Relaxed surfaces of Na3LiMo4W2Se8 (P-1)

Miller indices refer to the conventional cell with roughly a = 7.0 Å, b = 7.1 Å, c = 7.5 Å, alpha = 83.0°, beta = 89.8°, gamma = 82.1°. A slab's termination, or an adsorbate's site, needn't be the most stable one. Unless it was free, the lattice is the bulk crystal's, which may come from another functional.

A (010) slab (2 Li, 8 Mo, 6 Na, 16 Se and 4 W atoms), relaxed in r2SCAN with the first 14 atoms held:
36
Lattice="6.9982 0 0 -0.0157 7.5006 0 0 0 28.7037" pbc="T T F"
Se 2.115 5.979 11.706
Se 3.217 2.352 12.23
Mo 1.04 3.722 12.635
Na 4.476 7.374 12.604
Se 5.808 4.973 13.048
Se 6.857 1.515 13.461
Li 4.464 2.881 14.352
Na 0.957 6.631 14.352
Se 2.071 4.246 15.243
Se 3.12 0.788 15.656
Mo 0.889 2.04 16.068
Na 4.436 5.887 16.1
Se 5.71 3.409 16.473
Se 6.797 7.282 16.998
Na 0.115 7.477 7.648
Se 1.107 5.004 8.263
Se 2.166 1.648 8.736
Mo 6.959 2.901 9.191
Na 3.393 6.698 9.22
Se 4.768 4.237 9.396
Se 5.817 0.669 10.048
W 2.181 3.739 10.265
Mo 6.921 5.084 10.632
Mo 1.044 1.51 11.119
W 5.786 2.897 11.482
W 3.133 2.883 17.225
Mo 0.883 4.25 17.574
Mo 2.001 0.673 18.077
W 6.756 2.026 18.425
Se 3.069 5.098 18.673
Se 4.164 1.514 19.313
Mo 1.957 2.883 19.52
Na 5.476 6.52 19.512
Se 6.793 4.151 19.974
Se 0.841 0.705 20.438
Li 5.889 2.177 21.111

A (010) slab (4 Li, 16 Mo, 12 Na, 32 Se and 8 W atoms), relaxed in r2SCAN:
72
Lattice="10.2476 0 0 0.7108 10.2445 0 0 0 28.7037" pbc="T T F"
Li 10.183 5.159 7.632
Na 0.786 10.071 7.676
Se 9.871 7.622 8.203
Se 4.449 2.681 8.306
Se 3.401 9.807 8.702
Se 8.101 4.57 8.778
Na 7.156 2.006 9.145
Mo 2.131 2.026 9.175
Mo 7.526 7.022 9.192
Na 2.566 7.214 9.252
Se 1.616 4.559 9.415
Se 7.026 9.556 9.367
Se 9.949 1.347 10.012
Se 5.168 6.323 10.064
W 4.23 0.959 10.24
W 9.679 6.021 10.302
Mo 3.709 3.532 10.633
Mo 9.113 8.579 10.606
Mo 1.823 0.282 11.094
Mo 7.29 5.328 11.171
W 1.31 2.863 11.48
W 6.747 7.92 11.472
Se 5.83 2.494 11.713
Se 1.022 7.625 11.699
Se 4.617 9.478 12.193
Se 9.404 4.347 12.28
Na 8.466 1.716 12.565
Mo 3.445 1.764 12.627
Na 3.672 6.871 12.624
Mo 8.901 6.874 12.646
Se 2.852 4.253 13.042
Se 8.29 9.365 12.986
Se 1.021 1.146 13.458
Se 6.484 6.249 13.485
Na 0.721 8.958 14.338
Li 5.814 9.01 14.336
Li 0.429 3.748 14.367
Na 5.521 3.8 14.365
Se 4.511 1.368 15.246
Se 10.006 6.508 15.219
Se 8.2 3.393 15.718
Se 3.391 8.505 15.662
Mo 2.087 0.749 16.076
Na 7.313 0.798 16.139
Na 2.57 5.887 16.079
Mo 7.589 5.884 16.058
Se 7.085 8.411 16.423
Se 1.626 3.28 16.511
Se 9.949 0.019 16.991
Se 5.22 5.133 17.004
W 9.743 4.838 17.231
W 4.932 9.894 17.224
Mo 9.199 7.43 17.533
Mo 3.709 2.231 17.61
Mo 7.377 4.179 18.097
Mo 2.534 9.226 18.071
W 6.811 6.737 18.402
W 1.301 1.554 18.464
Se 1.074 6.435 18.64
Se 5.83 1.167 18.691
Se 9.464 3.202 19.336
Se 4.626 8.199 19.289
Mo 3.401 0.488 19.529
Na 3.676 5.544 19.452
Mo 8.964 5.736 19.511
Na 8.623 0.507 19.559
Se 8.389 8.188 19.925
Se 2.841 2.951 20.002
Se 1.793 10.077 20.397
Se 6.619 5.136 20.501
Na 5.456 2.687 21.028
Li 6.307 7.599 21.072

A (010) slab (2 Li, 8 Mo, 6 Na, 16 Se and 4 W atoms), relaxed in r2SCAN with the first 14 atoms held:
36
Lattice="6.9982 0 0 -0.0157 7.5006 0 0 0 27.8128" pbc="T T F"
Se 3.217 2.352 11.339
Mo 1.04 3.722 11.744
Na 4.476 7.374 11.713
Se 5.808 4.973 12.157
Se 6.857 1.515 12.57
Li 4.464 2.881 13.461
Na 0.957 6.631 13.461
Se 2.071 4.246 14.352
Se 3.12 0.788 14.765
Mo 0.889 2.04 15.178
Na 4.436 5.887 15.209
Se 5.71 3.409 15.582
Se 6.797 7.282 16.107
W 3.129 2.875 16.326
Se 1.058 5.026 7.425
Se 2.149 1.65 7.888
Na 3.46 6.683 8.003
Mo 6.971 2.864 8.281
Se 4.774 4.188 8.522
Se 5.846 0.664 9.147
W 2.18 3.743 9.359
Mo 6.915 5.08 9.734
Mo 1.054 1.504 10.233
W 5.783 2.882 10.589
Se 2.122 5.965 10.802
Mo 0.883 4.25 16.681
Mo 1.996 0.675 17.183
W 6.753 2.025 17.53
Se 3.095 5.111 17.748
Se 4.164 1.487 18.417
Na 5.503 6.527 18.518
Mo 1.972 2.878 18.645
Se 6.759 4.155 19.108
Se 0.793 0.751 19.616
Li 5.742 2.209 20.202
Na 1.877 5.755 20.209

A (001) slab (4 Li, 16 Mo, 12 Na, 32 Se and 8 W atoms), relaxed in r2SCAN:
72
Lattice="7.0634 0 0 -1.9272 13.8632 0 0 0 29.7048" pbc="T T F"
Na 6.758 0.047 7.506
Na 1.357 4.022 7.976
Na -0.072 10.414 8.13
Se 2.736 12.299 8.408
Se 3.798 5.448 8.457
Se 5.615 1.982 9.136
Se 4.692 8.895 9.209
Mo 3.489 0.504 9.42
Mo 2.565 7.458 9.466
Se 0.375 6.056 9.621
Se -0.604 12.901 9.589
Se 2.156 2.546 10.284
Se 1.242 9.487 10.362
Mo 4.815 6.668 10.531
Mo 3.809 13.59 10.504
W 2.635 5.227 10.795
W 1.652 12.143 10.789
Li -0.007 3.624 11.069
Li -0.96 10.297 11.273
W 4.405 1.813 11.459
W 3.481 8.738 11.521
Mo 2.229 0.375 11.732
Mo 1.303 7.3 11.786
Se 4.869 4.461 11.918
Se 3.901 11.419 11.926
Se 6.655 1.064 12.567
Se 5.728 7.974 12.639
Mo 3.582 6.472 12.911
Mo 2.588 13.425 12.88
Se 0.363 12.009 13.047
Se 1.354 5.048 13.059
Se 3.27 1.618 13.849
Se 2.356 8.519 13.929
Na 5.71 3.312 14.314
Na 4.732 10.247 14.353
Na 0.895 0.134 14.831
Na -0.008 7.023 14.874
Na 2.241 3.845 15.391
Na 1.292 10.773 15.352
Se 3.668 12.501 15.776
Se 4.681 5.539 15.855
Se 6.597 2.109 16.645
Se 5.661 9.011 16.658
Mo 4.37 0.686 16.794
Mo 3.436 7.595 16.824
Se 1.296 6.093 17.137
Se 0.296 13.046 17.065
Se 3.083 2.697 17.787
Se 2.123 9.602 17.779
Mo 4.721 13.721 17.919
Mo 5.722 6.782 17.973
W 3.547 5.345 18.245
W 2.543 12.282 18.184
Li -0.08 10.724 18.431
Li 0.895 3.534 18.636
W 5.316 1.93 18.91
W 4.372 8.877 18.916
Mo 3.136 0.489 19.174
Mo 2.215 7.43 19.201
Se 4.782 11.534 19.343
Se 5.795 4.611 19.421
Se 0.512 1.101 20.083
Se -0.436 8.119 20.115
Mo 3.459 13.563 20.239
Mo 4.462 6.654 20.285
Se 1.332 12.125 20.496
Se 2.336 5.175 20.569
Se 4.153 1.709 21.247
Se 3.288 8.721 21.297
Na -0.967 10.606 21.575
Na 6.594 3.136 21.729
Na 1.194 7.11 22.198

A (100) slab (4 Li, 16 Mo, 12 Na, 32 Se and 8 W atoms), relaxed in r2SCAN:
72
Lattice="7.5006 0 0 -1.7434 14.0188 0 0 0 28.6816" pbc="T T F"
Na 6.778 1.521 7.737
Na 5.919 8.217 7.84
Se 1.541 10.92 8.157
Se 2.425 4.16 8.306
Li 1.731 13.274 8.309
Se 1.627 0.682 8.883
Se 0.848 7.537 8.939
W 3.736 2.182 9.191
W 2.89 9.042 9.198
Se 5.932 3.619 9.323
Se 5.078 10.502 9.271
Se 5.162 0.076 9.885
Se 4.268 7.013 9.946
Mo 0.687 9.771 10.322
Mo 1.55 2.857 10.352
Mo 2.849 11.278 10.483
Mo 3.708 4.35 10.554
Na 6.674 6.007 10.84
Na 5.797 12.944 10.754
Mo 2.916 0.708 11.193
Mo 2.058 7.668 11.235
Mo 5.128 2.239 11.398
Mo 4.266 9.2 11.399
Se 0.668 11.984 11.782
Se 1.518 4.986 11.885
Se 0.668 1.472 12.377
Se -0.199 8.476 12.399
W 2.899 2.894 12.639
W 2.032 9.898 12.61
Se 4.979 4.446 12.825
Se 4.11 11.463 12.754
Se 4.302 0.818 13.396
Se 3.435 7.834 13.434
Na -0.996 10.838 14.041
Na -0.123 3.817 14.085
Li 2.039 12.556 14.315
Li 2.89 5.565 14.367
Na 6.796 0.285 14.597
Na 5.925 7.283 14.64
Se 1.494 10.287 15.248
Se 2.371 3.284 15.286
Se 0.82 6.657 15.928
Se -0.05 13.674 15.857
W 3.774 1.208 16.043
W 2.898 8.223 16.071
Se 6.005 2.63 16.304
Se 5.129 9.644 16.283
Se 3.412 13.135 16.797
Se 4.262 6.137 16.899
Mo 1.544 1.862 17.284
Mo 0.663 8.92 17.283
Mo 2.872 10.452 17.447
Mo 3.757 3.394 17.488
Na 5.756 12.113 17.841
Na 6.633 5.177 17.927
Mo 1.222 13.771 18.128
Mo 2.081 6.843 18.199
Mo 5.123 1.244 18.33
Mo 4.242 8.35 18.359
Se 0.661 11.108 18.735
Se 1.511 4.026 18.797
Se 0.741 0.483 19.359
Se -0.148 7.619 19.411
W 2.937 1.92 19.491
W 2.04 9.079 19.484
Se 4.082 10.584 19.742
Se 5.046 3.42 19.798
Li 3.198 4.846 20.372
Se 2.504 13.961 20.376
Se 3.388 7.2 20.525
Na -0.989 9.903 20.842
Na -0.105 2.581 20.945

A (111) slab (3 Li, 12 Mo, 9 Na, 24 Se and 6 W atoms), relaxed in r2SCAN:
54
Lattice="9.2333 0 0 -3.9701 8.7927 0 0 0 29.7605" pbc="T T F"
Se 4.104 8.59 7.563
Se 0.881 7.091 8.535
Mo 3.401 6.547 8.969
Na -0.107 4.427 9.206
Se 5.919 6 9.361
Mo 6.458 0.081 9.53
W 4.928 8.319 9.955
Na 5.375 3.226 10.239
Se 2.701 4.455 10.327
Li -1.179 7.467 10.254
Se 8.069 1.953 10.538
W 1.768 6.825 11.002
Na 1.759 1.917 11.329
Se 4.718 0.42 11.406
Mo 4.316 6.242 11.439
Se -0.516 5.671 11.891
Mo 3.343 8.705 12.03
Se -3.332 8.108 12.349
Se 5.546 4.197 12.933
Mo -1.153 3.64 13.33
Se 2.701 6.629 13.433
Na 4.462 1.548 13.893
Se 1.373 3.106 13.855
Mo -2.1 6.064 13.923
W 0.404 5.47 14.367
Se 7.341 1.558 14.699
Na 0.795 0.322 14.88
Li 3.427 4.718 14.88
Se -0.487 7.878 15.061
W 6.45 3.966 15.394
Mo -0.279 3.372 15.837
Se 5.481 6.331 15.905
Na 2.392 7.888 15.867
Se 4.153 2.808 16.328
Mo -1.226 5.796 16.431
Se 1.308 5.239 16.828
Se 0.953 1.328 17.411
Mo 3.511 0.731 17.73
Se 7.37 3.765 17.87
Mo 2.538 3.194 18.322
Se 6.106 0.223 18.355
Na 5.095 7.519 18.431
W 5.086 2.611 18.758
Se -1.215 7.483 19.222
Se 4.153 4.982 19.434
Li 8.033 1.97 19.506
Na 1.479 6.211 19.522
W 1.926 1.117 19.806
Mo 4.366 0.563 20.23
Se 0.935 3.436 20.399
Na 6.961 5.009 20.555
Mo 3.454 2.889 20.791
Se 5.973 2.345 21.225
Se 2.75 0.846 22.197
